Relaxed crystal structures

InRhF6 (R-3), relaxed in r2SCAN+rVV10:
{"group": "R-3", "cell": {"a": 4.971, "c": 14.163}, "sites": [["In", "3a", 0, 0, 0], ["Rh", "3b", 0, 0, 0.5], ["F", "18f", 0.0128, 0.343, 0.2483]]}

PbPdF6 (R-3), relaxed in r2SCAN:
{"group": "R-3", "cell": {"a": 5.309, "c": 15.173}, "sites": [["Pb", "3a", 0, 0, 0], ["Pd", "3b", 0, 0, 0.5], ["F", "18f", 0.0595, 0.3586, 0.2409]]}

PtSnF6 (R-3), relaxed in r2SCAN+rVV10:
{"group": "R-3", "cell": {"a": 5.181, "c": 15.363}, "sites": [["Sn", "3a", 0, 0, 0], ["Pt", "3b", 0, 0, 0.5], ["F", "18f", 0.0411, 0.3536, 0.2421]]}

InNbF6 (R-3), relaxed in r2SCAN+rVV10:
{"group": "R-3", "cell": {"a": 7.447, "c": 7.687}, "sites": [["Nb", "3a", 0, 0, 0], ["In", "3b", 0, 0, 0.5], ["F", "18f", 0.1751, 0.2283, 0.1462]]}

AgVF6 (R-3), relaxed in r2SCAN+rVV10:
{"group": "R-3", "cell": {"a": 6.932, "c": 6.812}, "sites": [["V", "3a", 0, 0, 0], ["Ag", "3b", 0, 0, 0.5], ["F", "18f", 0.1625, 0.2343, 0.1541]]}

GaNbF6 (R-3), relaxed in r2SCAN+rVV10:
{"group": "R-3", "cell": {"a": 7.306, "c": 7.438}, "sites": [["Nb", "3a", 0, 0, 0], ["Ga", "3b", 0, 0, 0.5], ["F", "18f", 0.1742, 0.2336, 0.1516]]}

TiSnF6 (R-3), relaxed in r2SCAN+rVV10:
{"group": "R-3", "cell": {"a": 7.028, "c": 6.942}, "sites": [["Ti", "3a", 0, 0, 0], ["Sn", "3b", 0, 0, 0.5], ["F", "18f", 0.1656, 0.238, 0.1637]]}

InAsF6 (R-3), relaxed in r2SCAN+rVV10:
{"group": "R-3", "cell": {"a": 7.33, "c": 7.444}, "sites": [["As", "3a", 0, 0, 0], ["In", "3b", 0, 0, 0.5], ["F", "18f", 0.16, 0.2148, 0.1364]]}

InNbF6 (R-3), relaxed in r2SCAN:
{"group": "R-3", "cell": {"a": 7.549, "c": 7.865}, "sites": [["Nb", "3a", 0, 0, 0], ["In", "3b", 0, 0, 0.5], ["F", "18f", 0.169, 0.2271, 0.1426]]}

InNbF6 (P42/mcm), relaxed in r2SCAN+rVV10:
{"group": "P4_2/mcm", "cell": {"a": 5.324, "c": 9.796}, "sites": [["Nb", "2a", 0, 0, 0], ["In", "2d", 0.5, 0.5, 0.25], ["F", "8o", 0.179, 0.179, 0.1372], ["F", "4j", 0.2537, 0.2537, 0.5]]}

InNbF6 (R-3), relaxed in r2SCAN+rVV10:
{"group": "R-3", "cell": {"a": 5.112, "c": 18.566}, "sites": [["In", "3a", 0, 0, 0], ["Nb", "3b", 0, 0, 0.5], ["F", "18f", 0.0163, 0.3096, 0.4396]]}
